Relaxed structures: PdSiS3

In PdSiS3, a fraction x of the Pd atoms was replaced by Pt. Every composition used one cell of 10 atoms with 2 of these sites, and the atoms and the lattice relaxed.

PdSiS3 (C2/m), relaxed in rev-vdW-DF2 (VASP):
{"group": "C2/m", "cell": {"a": 14.023, "b": 3.42, "c": 9.015, "beta": 107.27}, "sites": [["Pd", "4i", 0.1107, 0, 0.4744], ["S", "4i", 0.0752, 0.5, 0.2889], ["S", "4i", 0.127, 0, 0.9612], ["S", "4i", 0.1762, 0.5, 0.6533], ["Si", "4i", 0.0846, 0.5, 0.8071]]}

PdSiS3 (C2/m), relaxed in LDA (SIESTA):
{"group": "C2/m", "cell": {"a": 13.582, "b": 3.386, "c": 8.617, "beta": 105.52}, "sites": [["Pd", "4i", 0.1102, 0, 0.4703], ["S", "4i", 0.073, 0.5, 0.2813], ["S", "4i", 0.1307, 0, 0.9727], ["S", "4i", 0.1837, 0.5, 0.6489], ["Si", "4i", 0.0898, 0.5, 0.8125]]}

PdPtSi2S6 (Cm), relaxed in r2SCAN+rVV10 (VASP):
{"group": "Cm", "cell": {"a": 14.038, "b": 3.419, "c": 9.124, "beta": 108.5}, "sites": [["Pd", "2a", 0.1121, 0, 0.4788], ["Pt", "2a", 0.3864, 0.5, 0.5213], ["S", "2a", 0.0781, 0.5, 0.2948], ["S", "2a", 0.1231, 0, 0.9557], ["S", "2a", 0.1749, 0.5, 0.6579], ["S", "2a", 0.3268, 0, 0.3439], ["S", "2a", 0.3745, 0.5, 0.0449], ["S", "2a", 0.4224, 0, 0.703], ["Si", "2a", 0.0829, 0.5, 0.8043], ["Si", "2a", 0.4189, 0, 0.1954]]}

PdPtSi2S6 (Cm), relaxed in rev-vdW-DF2 (VASP):
{"group": "Cm", "cell": {"a": 14.047, "b": 3.438, "c": 9.041, "beta": 108.32}, "sites": [["Pd", "2a", 0.1116, 0, 0.4773], ["Pt", "2a", 0.3865, 0.5, 0.5229], ["S", "2a", 0.0785, 0.5, 0.292], ["S", "2a", 0.1246, 0, 0.961], ["S", "2a", 0.1762, 0.5, 0.6571], ["S", "2a", 0.3252, 0, 0.3441], ["S", "2a", 0.3734, 0.5, 0.0395], ["S", "2a", 0.4221, 0, 0.7065], ["Si", "2a", 0.0837, 0.5, 0.8065], ["Si", "2a", 0.4182, 0, 0.193]]}

PdPtSi2S6 (Cm), relaxed in LDA (SIESTA):
{"group": "Cm", "cell": {"a": 13.567, "b": 3.404, "c": 8.67, "beta": 106.66}, "sites": [["Pd", "2a", 0.1101, 0, 0.4725], ["Pt", "2a", 0.3864, 0.5, 0.5283], ["S", "2a", 0.0784, 0.5, 0.2833], ["S", "2a", 0.1288, 0, 0.9718], ["S", "2a", 0.1819, 0.5, 0.6524], ["S", "2a", 0.3197, 0, 0.3477], ["S", "2a", 0.3695, 0.5, 0.0286], ["S", "2a", 0.4227, 0, 0.716], ["Si", "2a", 0.0877, 0.5, 0.8121], ["Si", "2a", 0.4148, 0, 0.1873]]}

PtSiS3 (C2/m), unstable to distortion according to a learned potential, relaxed in rev-vdW-DF2 (VASP) (doubtful: two programs disagree under rev-vdW-DF2):
{"group": "C2/m", "cell": {"a": 14.07, "b": 3.453, "c": 9.073, "beta": 109.25}, "sites": [["Pt", "4i", 0.1151, 0, 0.4794], ["S", "4i", 0.0815, 0.5, 0.296], ["S", "4i", 0.1244, 0, 0.9592], ["S", "4i", 0.1745, 0.5, 0.6589], ["Si", "4i", 0.0805, 0.5, 0.8055]]}
